Relaxed structures: Pm-3m SrTiO3(100) on I-42m Cu2CdSnS4(001)

2 cells of SrTiO3(100) on 1 of Cu2CdSnS4(001), with [01-1] along [100]; the film is strained by +0.7% and +0.7% in the plane and −0.2% along its normal. The learned potential PET-MAD placed the film on the substrate, for up to three pairs of terminations. DFT then relaxed up to 6 Å on each side of the interface, with the rest of the substrate held and the rest of the film rigid, and the same atoms of each slab alone.

The strained slab of Pm-3m SrTiO3(100) alone (30 O, 10 Sr and 10 Ti atoms), relaxed in r2SCAN+rVV10:
50
Lattice="5.559 0 0 0 5.559 0 0 0 30.72" pbc="T T F"
O 0.029 2.723 6.638
O 2.809 2.74 6.635
O 0.024 5.524 6.635
O 2.804 5.498 6.633
Ti 1.25 1.344 6.714
Ti 4.029 4.125 6.713
Sr 4.078 1.347 8.435
Sr 1.299 4.122 8.435
O 1.386 1.339 8.548
O 4.161 4.124 8.548
Ti 1.271 1.342 10.509
O 5.504 2.683 10.494
O 2.725 2.78 10.496
Ti 4.05 4.128 10.509
O 0.04 5.464 10.498
O 2.819 5.558 10.499
O 1.347 1.343 12.43
Sr 4.127 1.343 12.43
Sr 1.347 4.122 12.43
O 4.127 4.122 12.43
Ti 1.347 1.343 14.377
O 2.737 2.732 14.377
O 5.516 2.732 14.377
Ti 4.127 4.122 14.377
O 2.737 5.512 14.377
O 5.516 5.512 14.377
O 1.347 1.343 16.323
Sr 4.127 1.343 16.323
Sr 1.347 4.122 16.323
O 4.127 4.122 16.323
Ti 1.347 1.343 18.27
O 2.737 2.732 18.27
O 5.516 2.732 18.27
Ti 4.127 4.122 18.27
O 2.737 5.512 18.27
O 5.516 5.512 18.27
O 1.345 1.34 20.197
Sr 4.134 1.346 20.152
Sr 1.355 4.126 20.152
O 4.124 4.12 20.197
Ti 1.365 1.349 22.202
O 2.736 2.73 22.155
O 5.517 2.733 22.155
Ti 4.144 4.129 22.202
O 2.738 5.512 22.155
O 5.516 5.509 22.155
Sr 4.144 1.351 23.87
Sr 1.364 4.13 23.87
O 1.34 1.338 24.093
O 4.12 4.117 24.093

The interface (5 Cd, 10 Cu, 30 O, 20 S, 5 Sn, 10 Sr and 10 Ti atoms), relaxed in r2SCAN+rVV10:
90
Lattice="5.559 0 0 0 5.559 0 0 0 60.48" pbc="T T F"
Cu 0.001 2.786 7.731
S 4.006 1.345 7.811
S 1.565 4.215 7.811
Cd 0.002 0 9.316
Sn 2.784 2.78 9.346
S 1.438 1.434 10.873
S 4.131 4.121 10.872
Cu 0.003 2.775 12.047
Cu 2.784 5.553 12.044
S 4.217 1.342 13.245
S 1.342 4.217 13.245
Sn 0 0 14.764
Cd 2.78 2.78 14.764
S 1.342 1.342 16.284
S 4.217 4.217 16.284
Cu 2.78 0 17.479
Cu 0 2.78 17.479
S 4.122 1.437 18.673
S 1.437 4.122 18.673
Cd 0 0 20.193
Sn 2.78 2.78 20.193
S 1.437 1.437 21.712
S 4.122 4.122 21.712
Cu 2.78 0 22.907
Cu 0 2.78 22.907
S 4.217 1.342 24.101
S 1.342 4.217 24.101
Sn 0 0 25.621
Cd 2.78 2.78 25.621
S 1.342 1.342 27.141
S 4.217 4.217 27.141
Cu 2.791 0.012 28.329
Cu 0.005 2.786 28.329
S 4.136 1.441 29.52
S 1.441 4.134 29.511
Sn 2.762 2.773 31.025
Cd 5.543 5.538 31.043
S 4.12 4.087 32.549
S 1.528 1.349 32.554
Cu 5.349 2.412 33.4
O 4.971 2.097 35.264
O 2.135 4.924 35.364
Sr 2.287 2.176 35.477
Sr 5.031 4.986 35.487
O 3.59 0.783 37.248
O 3.631 3.56 37.236
Ti 2.245 4.954 37.192
O 0.799 0.76 37.286
Ti 5.035 2.174 37.261
O 0.825 3.51 37.258
Sr 2.227 2.16 39.24
O 4.974 2.157 39.196
O 2.208 4.919 39.221
Sr 5.002 4.939 39.242
O 0.821 0.763 41.141
O 3.601 0.763 41.141
Ti 4.99 2.153 41.141
O 0.821 3.542 41.141
O 3.601 3.542 41.141
Ti 2.211 4.932 41.141
Sr 2.211 2.153 43.087
O 4.99 2.153 43.087
O 2.211 4.932 43.087
Sr 4.99 4.932 43.087
O 0.821 0.763 45.034
O 3.601 0.763 45.034
Ti 4.99 2.153 45.034
O 0.821 3.542 45.034
O 3.601 3.542 45.034
Ti 2.211 4.932 45.034
Sr 2.211 2.153 46.981
O 4.99 2.153 46.981
O 2.211 4.932 46.981
Sr 4.99 4.932 46.981
O 0.859 0.756 48.914
O 3.64 0.757 48.914
Ti 4.914 2.161 48.897
O 0.861 3.537 48.914
O 3.638 3.535 48.914
Ti 2.135 4.94 48.897
O 5.026 2.148 50.857
O 2.246 4.927 50.857
Sr 2.16 2.16 50.962
Sr 4.94 4.94 50.962
Ti 4.896 2.156 52.691
Ti 2.116 4.935 52.691
O 0.887 0.751 52.776
O 3.668 0.772 52.78
O 3.667 3.53 52.776
O 0.888 3.552 52.78

The strained slab of Pm-3m SrTiO3(100) alone (30 O, 10 Sr and 10 Ti atoms), relaxed in r2SCAN+rVV10:
50
Lattice="5.559 0 0 0 5.559 0 0 0 30.72" pbc="T T F"
O 5.012 2.154 6.625
O 2.233 4.933 6.625
Sr 2.232 2.158 6.85
Sr 5.011 4.938 6.85
Ti 5.011 2.158 8.52
Ti 2.231 4.937 8.52
O 0.843 0.765 8.566
O 3.622 0.765 8.566
O 0.843 3.545 8.566
O 3.622 3.545 8.566
O 5.012 2.155 10.518
O 2.232 4.934 10.518
Sr 2.233 2.158 10.57
Sr 5.012 4.937 10.57
O 0.842 0.766 12.451
O 3.622 0.766 12.451
Ti 5.012 2.156 12.451
O 0.842 3.546 12.451
O 3.622 3.546 12.451
Ti 2.232 4.935 12.451
Sr 2.232 2.156 14.398
O 5.012 2.156 14.398
O 2.232 4.935 14.398
Sr 5.012 4.935 14.398
O 0.842 0.766 16.344
O 3.622 0.766 16.344
Ti 5.012 2.156 16.344
O 0.842 3.546 16.344
O 3.622 3.546 16.344
Ti 2.232 4.935 16.344
Sr 2.232 2.156 18.291
O 5.012 2.156 18.291
O 2.232 4.935 18.291
Sr 5.012 4.935 18.291
O 0.88 0.759 20.224
O 3.661 0.76 20.224
Ti 4.936 2.164 20.207
O 0.882 3.54 20.224
O 3.659 3.539 20.224
Ti 2.156 4.944 20.207
O 5.047 2.151 22.167
O 2.267 4.931 22.167
Sr 2.181 2.163 22.273
Sr 4.961 4.943 22.273
Ti 4.917 2.159 24.002
Ti 2.137 4.939 24.002
O 0.908 0.754 24.086
O 3.689 0.776 24.091
O 3.688 3.534 24.086
O 0.91 3.555 24.091
